Relaxed crystal structures

Rb2NaTmCl6 (Fm-3m), relaxed in r2SCAN0:
{"group": "Fm-3m", "cell": {"a": 10.538}, "sites": [["Rb", "8c", 0.25, 0.25, 0.25], ["Na", "4a", 0, 0, 0], ["Tm", "4b", 0.5, 0.5, 0.5], ["Cl", "24e", 0.256, 0, 0]]}

Rb2LiLuF6 (Fm-3m), relaxed in r2SCAN0:
{"group": "Fm-3m", "cell": {"a": 8.435}, "sites": [["Rb", "8c", 0.25, 0.25, 0.25], ["Li", "4a", 0, 0, 0], ["Lu", "4b", 0.5, 0.5, 0.5], ["F", "24e", 0.2484, 0, 0]]}

Rb2MgBeF6 (Fm-3m), relaxed in r2SCAN0:
{"group": "Fm-3m", "cell": {"a": 7.794}, "sites": [["Rb", "8c", 0.25, 0.25, 0.25], ["Mg", "4a", 0, 0, 0], ["Be", "4b", 0.5, 0.5, 0.5], ["F", "24e", 0.2646, 0, 0]]}

Rb2LiAlF6 (R-3m), relaxed in r2SCAN0:
{"group": "R-3m", "cell": {"a": 5.751, "c": 27.763}, "sites": [["Rb", "6c", 0, 0, 0.1276], ["Rb", "6c", 0, 0, 0.2823], ["Li", "6c", 0, 0, 0.4036], ["Al", "3a", 0, 0, 0], ["Al", "3b", 0, 0, 0.5], ["F", "18h", 0.1433, -0.1433, 0.4609], ["F", "18h", 0.1827, -0.1827, 0.6296]]}

Rb2LiAlF6 (P-3m1), relaxed in r2SCAN0:
{"group": "P-3m1", "cell": {"a": 5.728, "c": 13.867}, "sites": [["Rb", "2c", 0, 0, 0.2513], ["Rb", "2d", "1/3", "2/3", 0.1025], ["Rb", "2d", "1/3", "2/3", 0.4106], ["Al", "1a", 0, 0, 0], ["Li", "1b", 0, 0, 0.5], ["Li", "2d", "1/3", "2/3", 0.8558], ["Al", "2d", "1/3", "2/3", 0.662], ["F", "6i", 0.8489, 0.1511, 0.0743], ["F", "6i", 0.5236, 0.4764, 0.2575], ["F", "6i", 0.8172, 0.1828, 0.4116]]}
